Relaxed structures: Ru3Ag on amorphous SiO2

The learned potential PET-MAD made the oxide and the electrode by melting and quenching. DFT then relaxed the atoms toward forces of 0.1 eV/Å.

A periodic stack of oxide and electrode (Ag21O68Ru63Si34), relaxed in r2SCAN:
186
Lattice="10.5 0 0 0 10.5 0 0 0 26.2672" pbc="T T T"
Si 2.463 7.775 0.144
O 4.046 8.188 0.135
O 2.05 6.199 0.214
O 8.539 3.799 0.312
O 6.602 8.563 0.376
O 9.028 9.688 0.498
Si 5.152 9.256 0.668
Si 2.994 3.034 0.76
O 6.602 2.128 1.07
Si 7.961 8.739 1.237
O 1.83 8.724 1.288
Si 8.01 2.813 1.52
O 8.751 7.325 1.499
O 2.45 1.742 1.558
O 3.538 4.118 1.828
O 9.04 1.609 1.912
O 4.981 9.519 2.26
O 7.498 9.253 2.706
O 0.126 9.925 2.727
Si 1.624 9.25 2.815
O 7.695 3.673 2.87
Si 8.945 6.891 3.025
Si 9.871 0.837 3.099
Si 2.123 1.583 3.14
O 2.495 0.012 3.426
Si 3.771 3.986 3.421
O 9.878 5.564 3.394
O 0.575 1.852 3.475
Si 6.064 9.586 3.473
O 5.257 3.485 3.731
O 2.151 7.949 3.657
O 7.5 6.751 3.756
O 2.887 2.735 3.974
O 3.373 5.444 3.993
O 9.846 7.807 4.095
O 6.356 0.51 4.166
Si 6.78 3.579 4.215
O 8.977 0.586 4.398
Si 2.697 6.768 4.638
O 5.505 8.685 4.66
Si 10.294 6.376 4.793
Si 7.595 0.891 5.181
O 6.752 4.839 5.217
O 7.349 2.489 5.253
O 1.286 6.227 5.328
Si 7.435 6.264 5.308
O 3.74 7.314 5.723
O 9.025 6.092 5.831
Si 5.107 8.202 6.222
Ag 2.08 0.71 6.263
O 6.529 7.186 6.267
O 7.628 0.161 6.605
Ag 4.689 0.607 7.162
Ag 2.032 8.559 7.234
Ag 3.217 4.688 7.256
Ru 9.005 5.22 7.861
Ru 6.783 3.8 7.961
Ru 8.846 9.507 8.05
Ru 0.649 3.659 8.101
Ru 0.206 1.048 8.193
Ru 6.868 7.054 8.416
Ru 2.718 2.247 8.51
Ru 0.93 6.227 8.454
Ru 7.069 0.85 8.596
Ru 4.903 8.774 8.583
Ru 8.88 2.833 8.826
Ru 5.007 2.595 9.11
Ru 2.721 10.404 9.054
Ru 3.228 6.943 9.171
Ru 5.015 5.057 9.304
Ru 9.235 7.335 9.387
Ru 0.492 9.173 9.392
Ru 2.424 4.391 9.918
Ru 7.599 5.251 9.885
Ru 7.202 9.142 9.906
Ru 9.255 0.329 10.084
Ru 10.186 4.779 10.11
Ru 5.085 0.408 10.281
Ru 0.796 2.403 10.261
Ru 5.449 7.205 10.515
Ru 0.952 6.951 10.851
Ru 3.319 8.856 10.925
Ag 7.328 2.215 11.006
Ru 3.206 1.952 11.11
Ru 1.308 0.119 11.324
Ru 3.334 6.199 11.641
Ru 9.892 8.795 11.631
Ag 6.007 4.433 11.754
Ag 7.711 7.169 12.022
Ru 1.264 4.672 12.182
Ag 9.704 1.933 12.396
Ag 5.589 9.176 12.368
Ag 8.75 4.448 12.481
Ag 7.874 10.366 12.512
Ru 5.208 1.802 12.693
Ru 3.655 3.885 12.794
Ru 1.593 8.459 12.763
Ru 3.235 0.133 13.227
Ru 10.367 6.639 13.268
Ag 1.569 2.272 13.502
Ru 5.227 6.299 13.52
Ru 10.466 10.252 13.908
Ru 2.312 6.073 14.035
Ru 3.752 8.192 14.001
Ru 7.582 2.155 14.067
Ru 5.863 3.886 14.372
Ru 8.768 8.392 14.445
Ru 7.714 6.041 14.459
Ru 5.816 0.288 14.589
Ru 0.254 4.494 14.756
Ru 6.263 8.154 14.92
Ru 3.905 1.917 14.966
Ru 1.261 8.198 15.189
Ru 8.153 0.151 15.314
Ru 3.595 4.412 15.323
Ru 10.083 2.017 15.431
Ru 1.848 0.327 15.499
Ru 8.256 3.93 15.614
Ru 9.75 6.569 15.941
Ru 3.939 9.714 15.919
Ru 5.693 5.845 16.057
Ru 1.897 3.039 16.305
Ru 3.695 7.18 16.303
Ru 10.071 9.601 16.41
Ru 1.548 5.867 16.52
Ag 5.769 2.932 16.947
Ru 10.254 3.998 17.148
Ag 7.726 8.151 17.225
Ag 6.193 0.016 17.309
Ag 8.344 1.841 17.592
Ag 1.992 8.991 17.784
Ag 0.621 1.175 17.934
Ag 7.866 5.421 17.86
Ag 3.682 4.846 17.99
Ag 10.25 7.438 18.398
O 3.517 9.997 20.029
O 3.54 2.367 20.202
O 4.846 4.848 20.207
O 8.094 0.65 20.278
O 5.154 7.622 20.316
O 10.142 9.318 20.562
O 6.043 2.56 20.698
Si 3.143 0.914 20.814
Si 4.723 9.142 20.759
O 5.828 10.346 20.787
Si 4.638 3.363 20.904
O 1.532 0.832 20.956
Si 6.749 1.164 21.063
Si 5.094 6.198 21.144
Si 8.81 10.04 21.234
Si 0.596 10.198 21.606
O 7.734 9.061 21.96
O 6.421 5.831 22.065
O 3.818 6.207 22.163
O 9.774 0.356 22.315
O 3.903 0.916 22.278
O 4.223 8.882 22.287
O 4.154 3.672 22.436
O 7.337 1.415 22.561
O 1.399 9.302 22.665
Si 3.821 5.031 23.298
Si 4.316 10.171 23.265
Si 7.108 8.992 23.485
Si 6.481 6.017 23.72
O 5.885 10.081 23.749
O 8.662 3.325 23.938
O 6.398 7.614 23.851
Si 7.731 2.003 24.01
O 2.42 5.034 24.096
O 5.108 5.324 24.274
Si 1.662 9.518 24.25
O 8.463 9.096 24.354
O 3.136 10.217 24.387
O 7.772 5.56 24.596
O 6.311 2.237 24.747
O 0.393 10.265 24.933
O 8.581 1.056 24.998
O 1.809 8.098 24.965
Si 8.87 4.449 25.104
O 10.387 5.079 25.12
Si 9.301 10.153 25.244
Si 1.495 5.043 25.448
Si 5.592 1.783 26.122
O 4.225 2.635 26.08
O 5.159 0.222 26.242
O 1.768 3.631 26.177

A periodic stack of oxide and electrode (Ag21O68Ru63Si34), relaxed in r2SCAN:
186
Lattice="10.5 0 0 0 10.5 0 0 0 27.3078" pbc="T T T"
O 3.048 0.373 0.113
O 2.09 3.99 0.616
O 4.686 8.91 0.883
Si 6.091 8.135 1.019
O 9.454 7.947 1.057
Si 10.438 6.679 1.257
Si 3.659 10.066 1.342
O 7.23 9.222 1.359
O 9.607 5.301 1.491
O 1.101 1.728 1.88
O 9.454 10.489 1.911
Si 1.849 3.189 2.024
Si 8.705 9.056 1.992
O 2.397 9.27 1.98
O 5.939 6.994 2.201
O 4.407 0.678 2.26
O 9.305 2.701 2.366
Si 10.157 1.305 2.547
O 0.848 7.146 2.532
Si 9.787 4.225 2.695
O 3.235 2.942 2.808
O 3.377 6.943 2.894
O 0.891 4.101 2.97
Si 2.14 8.005 2.955
Si 4.862 7.338 3.36
Si 3.979 1.661 3.463
O 8.491 8.487 3.504
O 4.996 8.97 3.657
O 9.056 4.962 3.9
O 10.409 0.839 4.098
O 5.229 2.284 4.303
O 2.05 8.682 4.426
O 3.04 0.793 4.452
O 7.961 2.322 4.572
Si 6.489 2.926 5.029
O 6.674 4.566 4.965
O 5.103 7.026 4.974
Si 8.259 8.374 5.11
Si 8.2 5.173 5.237
Si 5.257 8.68 5.269
Si 2.624 9.958 5.275
O 8.276 6.782 5.548
Si 10.3 0.212 5.591
O 6.809 8.988 5.618
O 9.415 9.345 5.727
O 4.019 9.436 6.024
O 1.312 10.415 6.141
Si 8.482 2.528 6.151
O 8.903 4.114 6.311
O 9.577 1.394 6.498
O 6.861 2.467 6.608
Ag 3.791 5.978 7.033
Ag 1.448 4.489 7.455
Ag 10.187 6.829 8.406
Ag 2.185 7.875 8.509
Ag 3.507 2.806 8.612
Ag 5.846 5.165 8.657
Ag 0.877 1.878 8.865
Ag 7.495 7.433 8.919
Ag 6.478 2.363 9.001
Ag 6.124 10.077 9.04
Ag 8.886 0.388 9.122
Ag 3.134 10.465 9.172
Ag 4.755 7.671 9.314
Ru 2.959 5.4 9.54
Ru 0.275 4.553 9.871
Ag 0.44 9.32 10.11
Ru 9.332 2.824 10.529
Ru 4.688 3.97 10.829
Ru 4.603 1.536 10.91
Ru 7.28 4.216 10.889
Ru 9.143 6.134 10.858
Ru 1.205 6.666 11.02
Ru 8.134 8.932 11.115
Ru 7.271 0.861 11.295
Ru 3.028 8.645 11.317
Ru 1.886 1.424 11.385
Ru 6.153 6.542 11.505
Ru 5.664 9.212 11.632
Ru 2.031 4.279 11.688
Ru 9.77 0.751 11.911
Ru 3.666 6.247 11.864
Ru 9.702 7.861 12.692
Ru 1.185 9.802 12.73
Ru 8.148 2.904 12.766
Ru 0.205 2.958 12.817
Ru 3.72 0.139 12.881
Ru 8.048 5.554 12.934
Ru 3.572 2.742 12.95
Ru 5.765 4.213 13.04
Ru 5.86 1.697 13.065
Ru 0.088 5.488 13.12
Ru 1.769 7.459 13.367
Ru 6.988 7.846 13.504
Ru 4.363 8.211 13.478
Ru 8.352 10.002 13.485
Ru 1.819 1.35 14.037
Ru 5.987 10.038 14.369
Ag 3.654 5.827 14.514
Ru 9.971 1.149 14.666
Ru 9.204 3.978 14.825
Ru 10.486 8.999 14.9
Ag 1.534 3.907 15.102
Ag 6.53 5.565 15.149
Ru 9.225 6.657 15.063
Ru 2.612 9.35 15.085
Ru 4.11 1.145 15.287
Ag 7.346 1.862 15.284
Ru 4.625 3.551 15.387
Ru 5.539 7.968 15.836
Ru 1.31 6.763 15.853
Ru 8.016 8.837 15.866
Ru 1.526 0.947 16.462
Ru 9.874 2.568 16.84
Ru 6.109 10.334 16.844
Ru 9.703 0.038 16.989
Ru 7.719 4.021 17.007
Ru 3.54 7.586 16.959
Ru 3.027 5.073 17.053
Ru 9.879 5.249 17.135
Ru 1.362 9.069 17.233
Ru 9.753 7.735 17.289
Ru 5.529 2.288 17.402
Ru 7.375 6.719 17.371
Ru 3.677 10.309 17.408
Ru 3.116 2.555 17.479
Ru 5.467 4.803 17.564
Ru 7.893 1.407 17.952
Ru 1.113 3.686 18.123
Ru 7.808 9.161 18.337
Ru 5.55 8.26 18.462
Ag 1.361 6.517 18.743
Ru 4.312 6.236 19.003
Ag 5.821 0.33 19.495
Ag 2.963 8.736 19.545
O 10.236 3.311 19.949
O 7.922 4.447 20.919
O 5.38 5.812 20.96
O 4.321 1.025 21.145
Si 0.229 2.22 21.138
O 1.833 2.286 21.083
Si 9.521 4.288 21.116
O 10.241 0.686 21.168
O 9.976 8.43 21.193
O 10.119 5.755 21.51
O 4.043 3.648 21.644
Si 6.922 5.548 21.568
Si 3.306 2.239 21.675
O 7.778 6.9 21.745
Si 9.385 7.129 21.978
Si 10.119 9.829 22.037
O 9.999 3.189 22.254
Si 4.704 4.971 22.251
Si 4.299 0.338 22.645
O 3.567 9.398 22.708
O 6.211 4.859 22.91
O 8.746 9.848 22.94
O 0.936 9.688 22.991
O 3.271 1.541 23.169
O 3.621 5.64 23.209
O 5.696 0.388 23.445
O 9.532 7.489 23.588
Si 2.282 9.168 23.71
O 2.206 7.61 24.136
Si 8.619 8.739 24.149
O 7.178 8.049 24.427
O 9.903 1.675 24.486
Si 3.278 6.467 24.562
O 4.663 7.179 25.018
O 2.625 10.02 25.03
Si 5.831 0.549 25.071
O 7.312 1.129 25.425
O 9.068 9.669 25.43
Si 8.918 0.81 25.519
Si 5.954 8.024 25.49
O 4.538 1.398 25.578
O 1.834 1.902 25.736
Si 0.278 2.33 25.749
O 2.647 5.439 25.658
O 5.608 9.587 25.716
Si 3.024 0.826 25.894
O 0.376 3.949 25.96
Si 1.495 4.911 26.698
O 9.739 1.513 26.791
O 6.414 7.411 26.918
O 0.855 6.301 27.274

A periodic stack of oxide and electrode (Ag21O68Ru63Si34), relaxed in r2SCAN:
186
Lattice="10.5 0 0 0 10.5 0 0 0 27.5456" pbc="T T T"
Si 3.108 6.362 0.141
O 0.796 3.202 0.156
Si 0.451 7.775 0.422
O 1.594 6.652 0.676
O 3.848 5.398 1.244
O 1.364 0.902 1.295
Si 3.934 3.754 1.307
O 6.426 9.214 1.264
Si 1.191 2.507 1.581
O 10.149 8.32 1.698
O 2.594 3.175 2.017
O 5.205 3.114 2.061
O 6.981 1.141 2.265
Si 6.832 10.041 2.602
O 0.053 2.741 2.714
Si 6.294 2.407 3.027
Si 9.585 8.533 3.178
O 8.282 9.512 3.173
O 7.277 3.642 3.45
O 5.567 9.847 3.636
O 9.121 7.072 3.685
O 0.364 8.965 4.122
O 3.34 1.043 4.249
Si 0.015 3.29 4.246
O 0.132 4.915 4.216
O 5.807 1.723 4.442
O 3.865 3.576 4.53
O 4.953 6.026 4.489
Si 4.811 0.421 4.629
O 2.47 7.147 4.698
Si 9.741 6.12 4.822
O 1.305 2.657 4.965
Si 7.752 3.978 4.976
Si 2.912 2.372 5.145
O 9.098 2.991 5.07
Si 1.269 8.148 5.227
Si 4.839 4.587 5.316
O 8.393 5.423 5.444
Si 3.829 6.713 5.492
O 6.311 4.024 5.787
O 0.152 7.05 5.817
O 4.588 10.314 6.111
O 2.01 9.189 6.213
O 3.848 5.319 6.437
O 4.27 7.899 6.454
O 3.2 2.264 6.701
Si 3.531 9.307 7.018
Ag 7.642 6.957 7.334
Ag 9.607 10.471 7.552
Ag 1.171 1.979 7.779
Ag 4.89 1.245 8.306
Ag 8.98 2.656 8.315
Ag 3.496 4.037 8.459
Ag 0.488 4.704 8.568
Ag 10.492 7.918 8.569
Ag 5.357 7.5 8.854
Ru 7.794 9.086 9.195
Ru 3.406 9.565 9.424
Ru 6.639 4.908 9.613
Ru 0.692 10.425 9.773
Ru 8.315 6.648 9.896
Ru 2.505 6.77 9.895
Ru 2.567 1.537 10.055
Ru 8.711 0.54 10.256
Ru 7.019 2.396 10.272
Ru 0.218 2.366 10.599
Ru 8.955 4.244 10.632
Ru 5.864 10.412 10.556
Ru 4.61 2.579 10.723
Ru 4.532 5.408 10.669
Ru 2.089 4.255 10.817
Ru 0.173 6.252 10.778
Ru 4.264 7.938 11.328
Ru 6.857 8.183 11.297
Ru 1.709 8.714 11.26
Ru 9.559 8.685 11.265
Ru 3.317 0.057 11.903
Ru 6.703 4.169 12.1
Ru 10.469 0.392 12.202
Ru 8.721 2.308 12.246
Ru 8.615 6.283 12.376
Ru 2.062 2.208 12.481
Ru 7.888 10.279 12.541
Ru 6.136 1.626 12.55
Ru 2.73 6.127 12.56
Ru 3.87 3.885 12.698
Ru 0.381 4.722 12.752
Ru 5.813 6.341 12.835
Ru 5.402 9.598 12.976
Ru 0.575 7.362 13.092
Ru 3.085 8.519 13.582
Ru 7.333 8.076 13.852
Ru 1.647 0.015 13.985
Ru 4.038 1.179 14.139
Ag 8.528 4.167 14.194
Ag 9.617 9.46 14.472
Ag 0.398 2.515 14.637
Ru 5.687 3.318 14.635
Ru 4.215 5.532 14.624
Ag 8.219 1.531 14.819
Ru 1.553 5.439 14.931
Ag 9.431 6.622 15.037
Ru 3.174 3.272 15.176
Ru 6.114 10.409 15.198
Ru 6.668 5.743 15.347
Ru 5.061 7.973 15.26
Ru 1.452 8.117 15.607
Ru 3.461 9.896 15.851
Ru 7.52 8.223 16.34
Ru 0.748 0.184 16.364
Ru 4.813 1.755 16.542
Ru 9.814 4.252 16.569
Ru 7.346 3.523 16.7
Ru 4.905 4.44 16.78
Ru 3.168 6.602 16.866
Ru 8.212 0.037 17.045
Ru 1.973 4.209 17.132
Ru 9.854 8.573 17.091
Ru 2.263 1.81 17.222
Ru 9.777 1.947 17.242
Ru 0.592 6.323 17.214
Ru 8.329 6.05 17.446
Ru 5.595 9.446 17.395
Ru 5.746 6.808 17.488
Ag 1.968 8.896 18.203
Ag 6.567 1.563 18.639
Ag 3.852 0.336 18.924
Ag 4.022 3.14 18.982
Ag 6.519 4.626 19.092
Ag 7.623 8.375 19.056
Ag 4.295 8.037 19.408
O 8.1 2.414 20.492
O 0.002 3.628 20.602
O 0.179 0.945 20.898
Si 9.716 2.261 20.997
O 0.688 8.794 21.066
O 1.188 6.047 21.225
Si 0.427 4.69 21.739
Si 1.21 7.514 21.944
Si 0.442 10.183 21.912
O 6.633 0.892 21.982
Si 7.569 2.225 22.082
O 2.697 7.896 22.501
O 9.148 2.238 22.55
O 9.62 5.198 22.596
O 1.331 3.836 22.801
O 4.504 9.819 22.794
O 9.578 10.015 22.776
O 1.799 10.31 22.858
O 6.767 3.22 23.096
Si 5.861 0.104 23.198
O 0.176 7.476 23.204
Si 3.034 9.295 23.289
O 7.048 9.601 23.726
Si 9.979 6.168 23.857
Si 8.614 9.989 24.06
O 5.401 1.287 24.227
Si 1.125 3.942 24.409
Si 6 2.79 24.486
O 8.535 0.952 24.735
O 0.678 5.473 24.715
O 8.681 6.507 24.752
O 4.928 3.927 24.864
O 3.123 9.015 24.893
O 10.448 3.066 25.076
O 2.454 3.412 25.124
O 9.212 8.995 25.172
O 6.921 2.638 25.81
Si 3.699 4.047 25.911
Si 8.769 7.638 25.923
Si 7.952 1.448 26.164
O 5.368 9.382 26.242
O 0.899 0.975 26.281
O 3.276 5.565 26.276
Si 3.796 9.128 26.378
Si 0.083 2.354 26.511
O 7.422 7.935 26.746
O 9.909 7.133 26.93
O 7.418 0.168 26.956
O 9.107 2.071 27.08
O 3.201 10.437 27.136
Si 6.648 9.285 27.209
O 4.003 3.26 27.294
O 3.702 7.825 27.346
O 1.069 9.114 27.333
Si 1.626 0.117 27.438

A periodic stack of oxide and electrode (Ag21O68Ru63Si34), relaxed in r2SCAN:
186
Lattice="10.5 0 0 0 10.5 0 0 0 26.5754" pbc="T T T"
Si 7.551 4.301 0.068
O 3.683 9.067 0.125
O 6.282 5.29 0.187
O 0.196 2.968 0.49
O 8.89 4.957 0.687
Si 4.795 5.698 0.674
O 8.626 9.422 0.844
O 7.306 2.932 0.899
O 2.736 2.477 0.998
O 0.927 5.421 1.143
Si 10.246 4.314 1.269
O 4.754 7.092 1.517
O 4.238 4.531 1.629
Si 3.657 8.291 1.569
O 2.186 7.665 1.79
O 5.116 2.031 1.928
Si 3.841 3.025 2.024
O 10.037 7.456 2.033
Si 0.97 6.698 2.147
Si 9.366 8.919 2.179
Si 6.622 2.486 2.289
O 0.09 9.866 2.619
O 3.931 9.323 2.775
O 10.062 4.023 2.863
O 7.508 1.338 3.025
O 6.489 3.739 3.344
O 8.217 9.033 3.321
O 1.256 1.461 3.452
O 3.293 3.067 3.542
O 1.111 6.035 3.636
O 7.539 6.513 3.595
Si 0.434 0.172 3.968
Si 0.25 4.749 4.147
Si 7.311 8.038 4.182
Si 4.542 9.54 4.262
Si 2.124 2.408 4.431
O 5.807 8.521 4.368
O 4.984 0.57 4.485
Si 8.136 1.296 4.535
O 9.566 0.656 4.651
Si 6.775 3.617 4.938
O 1.177 3.668 4.931
O 8.21 2.847 5.042
O 9.568 5.343 5.103
Si 8.128 6.057 5.072
O 1.173 9.866 5.137
O 3.543 9.271 5.506
O 7.188 0.572 5.639
O 2.634 1.44 5.632
O 8.009 7.599 5.644
O 5.657 2.758 5.701
O 6.997 5.046 5.671
Si 5.621 1.113 5.912
Si 2.374 10.288 6.236
Ag 2.017 5.408 7.134
O 5.08 0.657 7.303
Ag 5.313 5.326 7.51
Ag 4.655 8.073 7.465
Ag 8.935 9.465 7.526
Ag 9.705 4.181 7.594
Ag 2.61 2.619 7.681
Ag 7.866 1.953 7.791
Ag 0.077 1.318 8.157
Ru 1.957 7.973 8.4
Ru 10.342 6.866 8.464
Ru 2.285 10.35 8.63
Ru 3.489 6.081 9.327
Ru 4.38 3.656 9.534
Ru 1.231 4.197 9.482
Ru 6.251 9.399 9.54
Ru 4.618 1.017 9.565
Ru 7.186 4.995 9.632
Ru 8.374 7.869 9.706
Ru 0.106 9.156 9.781
Ru 5.735 7.032 9.859
Ru 8.372 0.284 9.955
Ru 9.285 2.815 10.004
Ru 3.847 8.895 9.984
Ru 6.678 2.555 10.172
Ru 9.542 5.339 10.2
Ru 2.323 2.017 10.361
Ru 1.333 6.634 10.521
Ru 0.308 0.806 11.025
Ru 2.867 4.624 11.34
Ru 6.321 0.459 11.595
Ru 5.522 4.796 11.639
Ru 4.457 2.402 11.739
Ru 7.479 6.609 11.66
Ru 3.847 6.933 11.707
Ru 7.989 4.043 11.871
Ru 8.617 9.062 11.873
Ru 3.684 10.44 11.929
Ag 0.393 3.692 12.025
Ru 8.681 1.591 12.149
Ru 5.812 8.516 12.051
Ag 1.353 8.925 12.205
Ag 9.935 6.329 12.742
Ru 2.279 1.947 12.948
Ru 2.024 6.399 13.243
Ru 10.475 0.627 13.632
Ag 6.461 2.647 13.728
Ru 5.416 6.308 13.725
Ru 3.627 4.24 13.752
Ru 3.8 8.391 13.776
Ru 7.787 0.054 13.926
Ru 5.251 10.469 13.95
Ru 7.4 7.945 13.987
Ru 9.804 8.756 14.148
Ru 9.315 3.182 14.161
Ru 7.78 5.193 14.19
Ru 2.384 10.379 14.454
Ru 1.05 4.566 14.557
Ru 3.978 1.956 14.872
Ru 1.256 2.124 15.315
Ru 1.303 7.826 15.304
Ru 3.467 6.375 15.429
Ru 9.508 6.474 15.482
Ru 5.403 4.479 15.63
Ru 8.998 1.281 15.806
Ru 5.461 8.619 15.757
Ru 6.535 0.876 15.972
Ru 8.18 9.188 16.022
Ru 6.9 6.547 16.058
Ru 0.438 10.183 16.1
Ru 7.691 3.475 16.178
Ru 2.948 3.957 16.214
Ru 10.148 3.836 16.469
Ru 3.201 8.929 16.508
Ru 2.815 0.848 16.831
Ru 1.211 5.878 16.766
Ag 5.038 2.495 17.529
Ag 4.725 6.574 17.798
Ag 10.035 8.025 17.75
Ag 0.351 1.672 18.026
Ag 8.59 5.575 17.964
Ag 5.173 10.194 18.104
Ag 8.118 0.383 18.264
Ag 7.112 8.117 18.348
Ag 1.585 9.653 18.69
O 5.066 4.417 19.514
O 7.645 3.569 20.449
O 2.754 2.642 20.469
O 10.481 3.658 20.542
Si 3.865 3.891 20.569
Si 6.235 4.372 20.733
O 2.585 4.941 20.802
O 9.243 1.436 21.101
Si 9.051 3.062 21.148
Si 1.55 3.657 21.054
O 0.167 9.559 21.111
O 6.599 5.869 21.259
O 8.707 7.454 21.309
O 5.071 3.692 21.716
Si 9.961 0.305 22
Si 9.787 8.446 21.986
Si 7.505 6.801 22.22
O 1.395 3.378 22.642
O 8.829 3.43 22.699
O 8.98 9.7 22.729
O 6.722 8.028 22.939
O 0.168 7.573 23.03
O 0.389 0.946 23.165
O 8.166 5.898 23.379
O 2.438 5.481 23.657
Si 8.814 4.512 23.892
Si 1.385 4.292 23.958
O 10.36 4.745 24.303
O 3.404 7.803 24.306
Si 6.388 8.858 24.29
O 5.02 9.802 24.251
Si 0.444 7.964 24.594
O 1.221 9.384 24.565
Si 0.63 0.372 24.679
Si 2.78 6.449 24.891
O 7.497 9.753 24.996
O 7.896 3.96 25.097
O 2.005 3.654 25.293
Si 4.328 8.709 25.263
O 1.313 6.908 25.438
O 5.746 7.862 25.436
O 9.535 8.159 25.35
O 9.74 0.332 25.495
O 1.64 1.199 25.591
Si 8.836 9.543 25.833
O 3.749 5.839 26.014
Si 1.638 2.572 26.424

A periodic stack of oxide and electrode (Ag21O68Ru63Si34), relaxed in r2SCAN:
186
Lattice="10.5 0 0 0 10.5 0 0 0 27.1235" pbc="T T T"
O 2.1 1.849 0.218
Si 1.199 3.216 0.379
O 8.061 9.739 0.444
O 5.4 8.091 0.478
O 1.811 4.684 0.611
O 1.667 9.761 0.714
O 1.035 7.21 1.113
Si 6.471 5.235 1.38
O 7.714 6.347 1.5
O 0.15 3.069 1.601
O 4.981 5.837 1.619
Si 4.768 7.451 1.822
Si 1.752 8.52 1.769
O 3.273 8.024 2.042
Si 8.282 10.127 1.971
O 9.79 0.191 2.183
O 7.132 0.779 2.202
O 7.066 4.438 2.708
Si 8.193 5.662 2.939
O 9.73 5.154 3.02
O 8.075 8.865 2.976
Si 10.472 3.693 3.097
O 5.603 7.827 3.131
O 1.018 9.009 3.138
Si 0.279 10.442 3.469
O 1.494 1.026 3.659
Si 6.594 1.029 3.689
O 9.502 2.752 3.924
O 1.419 3.647 3.882
O 5.153 1.714 3.986
Si 6.953 8.143 3.966
O 7.796 6.669 4.155
O 6.34 9.993 4.276
O 7.666 1.578 4.682
Si 1.643 2.255 4.748
O 9.807 0.123 4.762
Si 9.295 1.689 5.183
Si 4.583 1.592 5.525
O 3.095 2.221 5.5
O 6.481 8.18 5.639
O 0.439 2.103 5.823
Si 6.035 9.738 5.892
O 4.556 10.479 5.988
O 5.689 2.271 6.539
O 8.658 1.981 6.717
Ag 7.906 6.175 6.786
O 6.979 0 6.945
Si 7.107 1.648 7.292
Ag 2.622 5.436 7.783
Ag 10.337 7.825 7.921
Ag 5.394 4.82 7.986
Ag 0.148 2.193 8.132
Ag 10.307 5.045 8.118
Ag 4.568 7.454 8.305
Ag 3.495 9.967 8.688
Ru 7.56 7.675 9.029
Ru 7.862 2.605 9.396
Ru 7.802 5.115 9.365
Ag 5.524 1.267 9.555
Ru 1.691 3.844 9.867
Ru 1.489 6.774 9.889
Ru 9.094 9.352 9.867
Ru 1.828 1.366 10.139
Ru 1.153 9.463 10.197
Ru 9.53 6.671 10.449
Ru 5.958 3.839 10.487
Ru 5.89 6.407 10.484
Ru 5.671 9.125 10.5
Ru 9.752 1.41 10.585
Ru 3.521 5.361 10.649
Ru 9.749 4.035 10.832
Ru 3.501 8.018 10.857
Ru 3.778 0.292 11.369
Ru 7.684 0.2 11.469
Ru 3.47 2.982 11.559
Ru 7.677 8.031 11.61
Ru 7.774 5.341 11.943
Ru 1.104 5.313 12.023
Ru 7.992 2.716 12.092
Ru 0.996 2.658 12.154
Ru 1.419 7.998 12.192
Ru 9.836 9.353 12.206
Ru 5.611 2.088 12.358
Ru 1.525 0.085 12.573
Ru 5.151 4.727 12.691
Ru 5.372 7.582 12.697
Ru 3.245 6.383 13.031
Ru 9.754 6.851 13.11
Ru 5.642 10.192 13.053
Ru 9.588 1.138 13.199
Ru 3.385 9.045 13.425
Ru 9.818 4.096 13.529
Ru 3.608 1.267 13.734
Ru 2.73 3.943 13.84
Ru 7.93 9.535 13.833
Ru 7.414 6.901 14.077
Ru 7.328 4.211 14.225
Ru 7.139 1.446 14.368
Ru 1.18 5.958 14.511
Ru 1.053 1.961 14.569
Ru 0.957 8.55 14.626
Ru 5.091 3.214 14.861
Ru 5.076 6.056 14.879
Ru 5.57 8.616 14.958
Ru 9.229 2.468 15.549
Ru 9.131 8.023 15.534
Ru 9.797 10.461 15.46
Ru 9.005 5.457 15.602
Ru 3.147 7.599 15.707
Ru 5.069 0.686 15.77
Ag 2.424 10.313 15.864
Ru 3.009 2.47 16.034
Ru 0.73 4.041 15.983
Ru 3.229 4.977 16.18
Ru 7.299 9.902 16.295
Ru 7.002 2.345 16.636
Ru 6.905 7.205 16.594
Ru 6.626 4.765 16.67
Ag 0.676 6.7 17.127
Ru 4.837 8.969 17.193
Ru 8.993 3.914 17.511
Ag 0.808 1.813 17.587
Ag 0.603 9.551 17.767
Ag 8.838 0.85 18.132
Ag 4.71 3.274 18.059
Ag 4.756 6.21 18.117
Ag 3.339 0.635 18.289
Ag 8.714 8.437 18.31
Ag 2.727 8.061 18.503
Ag 6.077 0.629 18.583
Ag 6.173 8.331 19.367
O 9.492 4.35 19.68
O 1.49 2.982 20.118
O 1.389 5.714 20.064
Si 0.575 4.31 20.304
O 2.67 0.554 21.069
O 2.676 8.166 21.138
Si 8.904 4.706 21.251
Si 2.106 6.59 21.3
Si 1.758 1.915 21.354
O 8.835 6.32 21.357
O 9.789 8.728 21.4
O 0.269 1.188 21.504
O 7.59 4.007 21.845
O 10.382 4.243 21.826
O 3.246 5.531 21.785
Si 2.56 9.638 21.941
Si 10.242 10.202 22.029
Si 9.838 7.293 22.209
O 0.872 6.783 22.304
O 2.531 2.937 22.445
O 8.831 0.042 22.71
O 5.051 3.726 22.677
O 1.126 9.695 22.735
Si 3.505 4.253 22.793
Si 6.613 3.457 23.062
O 3.624 9.826 23.136
O 6.975 1.875 23.267
O 9.374 7.148 23.744
Si 8.267 1.056 23.816
O 9.494 2.071 24.173
O 3.266 5.007 24.241
O 6.94 4.196 24.449
O 2.772 7.774 24.359
Si 3.218 9.343 24.643
Si 3.491 6.441 25.003
O 8.013 0.175 25.141
O 5.069 6.779 25.179
Si 9.588 6.859 25.332
O 2.168 10.353 25.378
O 4.554 9.35 25.534
O 7.008 8.371 25.551
Si 9.812 2.283 25.75
O 8.524 5.725 25.795
O 0.507 6.255 25.837
Si 7.643 4.371 25.902
O 9.501 8.376 25.924
O 0.481 3.348 26.039
Si 5.503 8.124 26.002
Si 8.197 9.334 26.045
O 8.459 3.01 26.308
O 10.413 0.872 26.377
O 2.977 6.489 26.529
Si 1.475 0.438 26.749
O 6.517 4.525 27.057
Si 1.513 6.152 27.11
